Relaxed structures: Fm-3m Co2FeAl(110) on I-42d CuInSe2(110)

2 cells of Co2FeAl(110) on 1 of CuInSe2(110), with [1-12] along [1-11]; the film is strained by +2.9% and +2.5% in the plane and −3.0% along its normal. The learned potential PET-MAD placed the film on the substrate, for up to three pairs of terminations. DFT then relaxed up to 6 Å on each side of the interface, with the rest of the substrate held and the rest of the film rigid, and the same atoms of each slab alone.

The interface (12 Al, 24 Co, 11 Cu, 12 Fe, 11 In and 22 Se atoms), relaxed in r2SCAN+rVV10:
92
Lattice="7.1032 0 0 -2.3901 6.689 0 0 0 46.08" pbc="T T F"
Se 2.552 0.927 6.825
Se 4.715 4.078 6.992
Cu 2.667 3.074 7.713
In -1.908 6.515 7.697
Cu 3.309 0.126 8.934
Se 1.193 4.343 9.037
In 5.916 3.265 9.139
Se 5.732 0.689 9.27
Se 2.285 0.762 11.038
Cu 4.705 6.684 11.145
In 2.359 3.377 11.161
Se 4.801 4.273 11.296
Se 5.988 0.937 13.086
In 3.552 0 13.21
Cu -1.195 3.345 13.21
Se 1.099 4.08 13.333
Se 4.65 4.08 15.132
In 0 0 15.255
Cu 2.357 3.345 15.255
Se 2.436 0.937 15.379
Se 1.241 4.282 17.177
Cu 3.552 0 17.301
In -1.195 3.345 17.301
Se 5.845 0.735 17.424
Se 2.294 0.735 19.223
Cu 0 0 19.347
In 2.357 3.345 19.347
Se 4.793 4.282 19.47
Se 5.988 0.937 21.269
In 3.552 0 21.392
Cu -1.195 3.345 21.392
Se 1.099 4.08 21.516
Se 4.664 4.141 23.282
Cu 2.418 3.352 23.371
In 0.008 0.067 23.477
Se 2.468 0.976 23.582
Se 1.258 4.388 25.204
Cu 3.628 0.08 25.497
In -1.187 3.437 25.462
Se 5.927 0.815 25.711
In 2.013 3.513 27.487
Se 2.57 0.791 27.599
Cu 0.107 0.281 27.685
Se 4.878 4.415 27.716
Al 5.978 1.247 29.627
Co 1.284 2.026 29.566
Co 3.615 5.427 29.614
Co 3.626 0.396 29.66
Fe 3.68 2.866 29.69
Co -1.126 3.737 29.674
Fe -1.098 6.21 29.7
Al 1.208 4.604 29.775
Co 0.098 0.389 31.59
Al 2.451 1.234 31.62
Co 4.815 2.068 31.604
Fe 0.092 2.884 31.596
Co 2.473 3.719 31.602
Al 4.806 4.58 31.629
Co 0.045 5.428 31.644
Fe 2.449 6.245 31.602
Co 3.65 0.393 33.576
Al 6.013 1.229 33.588
Co 1.27 2.071 33.576
Fe 3.64 2.899 33.599
Co -1.095 3.733 33.574
Al 1.269 4.573 33.588
Co 3.624 5.415 33.578
Fe -1.117 6.251 33.6
Co 0.092 0.394 35.553
Al 2.457 1.23 35.553
Co 4.822 2.066 35.553
Fe 0.084 2.902 35.553
Co 2.449 3.738 35.553
Al 4.814 4.574 35.553
Co 0.075 5.41 35.553
Fe 2.44 6.247 35.553
Co 3.644 0.394 37.489
Al 6.009 1.23 37.489
Co 1.27 2.066 37.489
Fe 3.635 2.902 37.489
Co -1.103 3.738 37.489
Al 1.262 4.574 37.489
Co 3.627 5.41 37.489
Fe -1.111 6.247 37.489
Co 0.092 0.394 39.425
Al 2.457 1.23 39.425
Co 4.822 2.066 39.425
Fe 0.084 2.902 39.425
Co 2.449 3.738 39.425
Al 4.814 4.574 39.425
Co 0.075 5.41 39.425
Fe 2.44 6.247 39.425

The strained slab of Fm-3m Co2FeAl(110) alone (12 Al, 24 Co and 12 Fe atoms), relaxed in r2SCAN+rVV10:
48
Lattice="7.1032 0 0 -2.3901 6.689 0 0 0 23.04" pbc="T T F"
Co 3.481 0.877 6.583
Al 5.848 1.712 6.567
Co 1.111 2.547 6.583
Co -1.266 4.221 6.583
Al 1.101 5.056 6.567
Co 3.467 5.891 6.583
Fe 1.118 0.04 6.692
Fe 3.474 3.384 6.692
Fe 4.669 0.04 8.536
Fe -0.077 3.384 8.536
Co -0.067 0.874 8.552
Al 2.296 1.712 8.568
Co 4.659 2.55 8.552
Co 2.29 4.218 8.552
Al 4.652 5.056 8.568
Co -0.088 5.894 8.552
Fe 1.118 0.039 10.531
Co 3.486 0.873 10.518
Al 5.848 1.712 10.53
Co 1.105 2.55 10.518
Fe 3.474 3.384 10.531
Co -1.26 4.217 10.518
Al 1.101 5.056 10.53
Co 3.462 5.895 10.518
Fe 4.669 0.039 12.488
Co -0.069 0.875 12.488
Al 2.296 1.711 12.488
Co 4.661 2.547 12.488
Fe -0.078 3.384 12.488
Co 2.287 4.22 12.488
Al 4.652 5.056 12.488
Co -0.086 5.892 12.488
Fe 1.118 0.039 14.424
Co 3.482 0.875 14.424
Al 5.847 1.711 14.424
Co 1.109 2.547 14.424
Fe 3.474 3.384 14.424
Co -1.264 4.22 14.424
Al 1.101 5.056 14.424
Co 3.466 5.892 14.424
Fe 4.669 0.039 16.36
Co -0.069 0.875 16.36
Al 2.296 1.711 16.36
Co 4.661 2.547 16.36
Fe -0.078 3.384 16.36
Co 2.287 4.22 16.36
Al 4.652 5.056 16.36
Co -0.086 5.892 16.36
